Relaxed structures from a DFT study of an O vacancy holding one H in amorphous Ga-Zn oxide (Ga:Zn = 1:1)

They can include metastable forms and reference structures, such as a clean host or a free molecule. Learned potentials proposed many of the starting structures, and made any amorphous part.

A periodic cell (Ga36HO89Zn36, charge +1), relaxed in r2SCAN:
162
Lattice="12.6973 0 0 0 12.6973 0 0 0 12.6973" pbc="T T T"
O 8.051 0.98 0.038
O 5.422 1.065 0.047
Zn 2.522 7.917 0.008
Zn 6.916 7.234 0.138
O 12.693 12.083 0.112
O 0.441 7.339 0.194
Ga 10.832 11.59 0.158
Zn 6.724 2.469 0.459
Zn 3.704 0.996 0.819
Ga 0.878 5.6 0.839
O 7.213 11.305 0.961
O 2.967 11.914 0.982
Ga 12.006 2.573 1.24
Zn 11.966 8.793 1.171
O 7.867 8.476 1.346
Ga 8.685 12.503 1.373
Zn 10.149 4.928 1.507
O 5.796 6.159 1.54
Zn 1.233 11.538 1.601
O 3.041 8.038 1.849
O 0.777 1.922 2.01
O 12.014 5.481 1.97
O 7.114 3.34 2.13
O 2.042 4.864 2.143
Ga 6.877 9.838 2.105
O 0.556 9.859 2.151
Zn 2.387 3.039 2.308
O 10.642 3.13 2.327
O 8.657 5.853 2.312
O 10.723 7.978 2.482
O 3.658 1.741 2.647
Ga 6.942 5.115 2.566
Ga 8.918 7.678 2.65
Zn 4.677 7.353 2.685
H 11.016 0.507 2.876
O 8.084 0.657 2.942
Ga 1.822 8.815 2.949
O 5.558 9.03 3.105
Ga 11.796 6.717 3.31
O 7.997 10.522 3.398
O 4.993 11.811 3.523
Ga 7.507 2.295 3.573
O 0.871 7.314 3.556
Ga 2.04 5.849 3.693
O 1.873 12.293 3.715
Ga 3.684 0.348 3.838
O 11.308 0.787 3.761
Zn 0.66 1.111 3.763
Zn 6.863 12.116 3.783
Ga 10.509 2.613 4.065
O 3.723 6.337 4.155
O 6.426 5.165 4.316
Zn 4.504 10.093 4.347
O 8.373 7.963 4.436
O 2.542 9.683 4.417
O 8.848 2.959 4.662
O 6.285 2.145 4.957
O 11.191 6.413 4.99
Ga 1.454 11.02 5.018
Zn 10.729 11.886 5.009
O 1.101 5.092 5.054
Ga 8.151 9.835 5.101
O 1.52 2.039 5.184
O 12.383 10.893 5.292
Zn 7.19 6.573 5.355
O 11.551 3.212 5.47
O 9.933 10.155 5.508
Zn 5.669 3.9 5.575
O 3.95 0.486 5.678
O 7.186 11.614 5.673
Ga 0.684 3.517 5.815
Zn 9.79 7.472 5.829
Ga 3.919 6.37 5.992
O 9.781 0.474 6.057
Zn 5.767 0.568 6.14
Zn 0.342 6.654 6.093
O 5.538 7.225 6.294
Zn 10.479 4.873 6.394
O 8.751 5.925 6.428
O 4.572 9.964 6.381
Zn 7.981 2.702 6.509
Ga 11.48 9.699 6.531
Zn 2.39 1.057 6.617
O 2.354 7.019 6.653
O 4.196 4.656 6.788
O 7.589 9.067 6.806
O 1.836 11.649 6.848
Zn 10.938 1.754 6.88
Ga 8.345 12.405 6.873
O 12.662 8.371 7.006
Ga 5.791 8.822 7.172
O 7.171 1.061 7.445
O 9.718 3.192 7.393
O 6.743 3.988 7.37
Ga 3.358 10.693 7.548
O 12.52 0.986 7.592
O 0.99 3.654 7.622
O 11.756 5.872 7.559
O 10.153 8.377 7.587
O 11.432 10.931 7.906
Ga 0.228 11.944 7.937
Zn 7.94 5.57 8.077
Ga 8.798 9.469 8.215
Ga 5.346 4.771 8.323
Ga 2.272 7.671 8.333
O 8.608 11.298 8.254
Zn 2.78 3.577 8.414
O 2.577 1.551 8.487
Ga 11.678 7.581 8.528
O 2.463 9.473 8.576
O 4.358 11.754 8.671
Zn 0.474 2.174 8.943
Zn 0.066 4.978 8.927
O 6.32 6.195 8.941
O 5.793 9.019 9.035
Ga 9.595 3.292 9.207
O 3.694 6.905 9.285
Zn 6.974 1.158 9.416
O 0.995 6.82 9.419
Ga 3.655 0.501 9.566
O 4.227 4.087 9.628
O 8.79 4.862 9.649
O 11.421 3.479 9.725
O 0.458 11.628 9.781
O 8.758 1.847 9.916
Ga 5.357 7.419 9.924
O 12.251 8.968 9.881
Zn 11.177 10.574 9.878
Zn 5.603 10.756 9.878
O 5.127 1.537 9.978
O 9.212 9.582 10.039
O 1.546 4.207 10.109
Zn 1.31 9.824 10.099
O 11.063 6.642 10.156
Zn 8.709 11.518 10.198
Zn 2.621 5.811 10.451
O 6.958 12.132 10.485
O 0.626 1.718 10.829
Ga 9.539 5.939 10.915
O 2.722 12.466 11.025
Ga 4.702 2.921 11.115
Zn 12.547 7.467 11.098
O 10.361 12.062 11.063
Ga 0.844 12.663 11.266
Zn 9.55 1.198 11.543
Ga 1.61 3.096 11.547
Ga 11.401 3.629 11.536
O 5.338 7.22 11.723
O 8.495 7.169 11.712
O 2.334 9.557 11.716
Zn 9.432 8.783 11.811
O 5.117 10.865 11.777
Ga 3.358 11.023 12.134
O 3.184 2.612 12.244
O 5.755 3.93 12.177
O 10.206 4.808 12.241
Ga 6.344 12.26 12.282
O 11.054 2.068 12.449
O 2.696 5.918 12.387
Zn 4.689 5.528 12.649
O 10.83 9.732 12.638
O 0.281 3.926 12.658

A periodic cell (Ga36HO89Zn36, charge +1), relaxed in HSE06:
162
Lattice="12.6973 0 0 0 12.6973 0 0 0 12.6973" pbc="T T T"
O 8.052 0.977 0.038
Zn 2.505 7.923 0.025
O 5.428 1.048 0.062
Zn 6.933 7.23 0.132
O 12.687 12.079 0.099
O 0.434 7.33 0.188
Ga 10.829 11.582 0.15
Zn 6.719 2.466 0.459
Zn 3.716 0.99 0.835
Ga 0.876 5.602 0.844
O 7.21 11.3 0.965
O 2.958 11.912 0.973
Ga 12.006 2.581 1.245
Zn 11.954 8.79 1.181
O 7.861 8.469 1.36
Ga 8.679 12.503 1.369
Zn 10.149 4.933 1.503
O 5.799 6.157 1.539
Zn 1.226 11.517 1.571
O 3.026 8.043 1.86
O 0.771 1.934 2.017
O 12.014 5.488 1.971
O 7.112 3.34 2.134
Ga 6.878 9.833 2.106
O 2.034 4.873 2.151
O 0.554 9.853 2.156
Zn 2.38 3.047 2.311
O 10.655 3.139 2.335
O 8.653 5.854 2.31
O 10.719 7.967 2.491
Ga 6.942 5.114 2.563
O 3.649 1.746 2.655
Zn 4.672 7.357 2.677
Ga 8.915 7.674 2.654
H 11.011 0.509 2.88
O 8.084 0.658 2.936
Ga 1.813 8.813 2.963
O 5.542 9.043 3.087
Ga 11.796 6.714 3.315
O 7.987 10.515 3.403
O 4.989 11.831 3.545
Ga 7.514 2.293 3.57
O 0.866 7.313 3.565
Ga 2.037 5.853 3.7
O 1.881 12.303 3.739
O 11.307 0.791 3.758
Zn 0.663 1.112 3.763
Zn 6.866 12.113 3.776
Ga 3.683 0.366 3.856
Ga 10.514 2.614 4.065
O 3.716 6.343 4.156
O 6.429 5.174 4.307
Zn 4.495 10.103 4.339
O 8.373 7.966 4.435
O 2.533 9.69 4.418
O 8.855 2.946 4.657
O 6.296 2.147 4.952
O 11.191 6.411 4.99
Ga 1.456 11.027 5.023
Zn 10.732 11.881 5.007
O 1.102 5.089 5.056
Ga 8.161 9.837 5.1
O 1.504 2.043 5.195
O 12.389 10.892 5.291
Zn 7.19 6.573 5.357
O 11.55 3.212 5.47
O 9.941 10.146 5.504
Zn 5.67 3.902 5.559
O 3.956 0.523 5.686
O 7.197 11.627 5.669
Ga 0.679 3.522 5.822
Zn 9.787 7.469 5.827
Ga 3.923 6.38 5.987
O 9.79 0.469 6.058
Zn 5.779 0.573 6.132
Zn 0.341 6.656 6.095
O 5.535 7.242 6.286
Zn 10.477 4.878 6.4
O 8.748 5.929 6.436
O 4.57 9.972 6.387
Zn 7.985 2.703 6.509
Ga 11.489 9.702 6.528
Zn 2.388 1.061 6.619
O 2.362 7.017 6.659
O 4.208 4.669 6.768
O 7.587 9.087 6.803
Zn 10.938 1.755 6.875
O 1.836 11.645 6.853
Ga 8.349 12.413 6.869
O 12.655 8.37 7.005
Ga 5.792 8.832 7.168
O 7.181 1.061 7.449
O 9.721 3.192 7.404
O 6.74 3.985 7.36
O 12.512 0.984 7.609
O 0.986 3.654 7.626
O 11.757 5.88 7.561
O 10.155 8.383 7.58
Ga 3.353 10.685 7.554
O 11.444 10.929 7.9
Ga 0.231 11.948 7.939
Zn 7.937 5.551 8.084
Ga 8.811 9.483 8.194
O 8.626 11.306 8.242
Ga 5.342 4.768 8.303
Ga 2.278 7.661 8.336
Zn 2.771 3.563 8.434
O 2.575 1.544 8.495
Ga 11.672 7.586 8.522
O 2.457 9.462 8.569
O 4.34 11.743 8.684
Zn 0.065 4.981 8.925
O 6.31 6.19 8.921
Zn 0.468 2.175 8.95
O 5.784 9.013 9.028
Ga 9.599 3.289 9.214
O 3.691 6.903 9.295
Zn 6.974 1.153 9.421
O 1.003 6.814 9.425
Ga 3.652 0.496 9.572
O 4.24 4.072 9.607
O 11.421 3.481 9.736
O 8.799 4.858 9.655
O 0.458 11.628 9.778
O 8.76 1.854 9.926
Ga 5.359 7.409 9.912
O 12.253 8.964 9.875
Zn 11.183 10.576 9.866
Zn 5.595 10.748 9.883
O 5.121 1.527 9.989
O 9.209 9.585 10.018
O 1.553 4.198 10.111
O 11.059 6.647 10.147
Zn 1.313 9.825 10.094
Zn 8.707 11.515 10.185
Zn 2.604 5.819 10.46
O 6.957 12.122 10.49
O 0.625 1.716 10.837
Ga 9.549 5.932 10.916
O 2.714 12.459 11.02
Ga 4.696 2.923 11.104
Zn 12.545 7.461 11.088
O 10.354 12.054 11.062
Ga 0.842 12.661 11.26
Zn 9.552 1.195 11.549
Ga 1.611 3.091 11.548
Ga 11.409 3.623 11.542
O 5.366 7.208 11.705
O 8.524 7.163 11.724
O 2.332 9.561 11.718
Zn 9.442 8.788 11.778
O 5.111 10.865 11.779
Ga 3.355 11.024 12.13
O 3.185 2.605 12.23
O 5.749 3.919 12.168
O 10.22 4.806 12.237
Ga 6.343 12.25 12.285
O 2.699 5.924 12.391
O 11.057 2.073 12.459
Zn 4.703 5.533 12.642
O 10.827 9.728 12.641
O 0.287 3.926 12.658
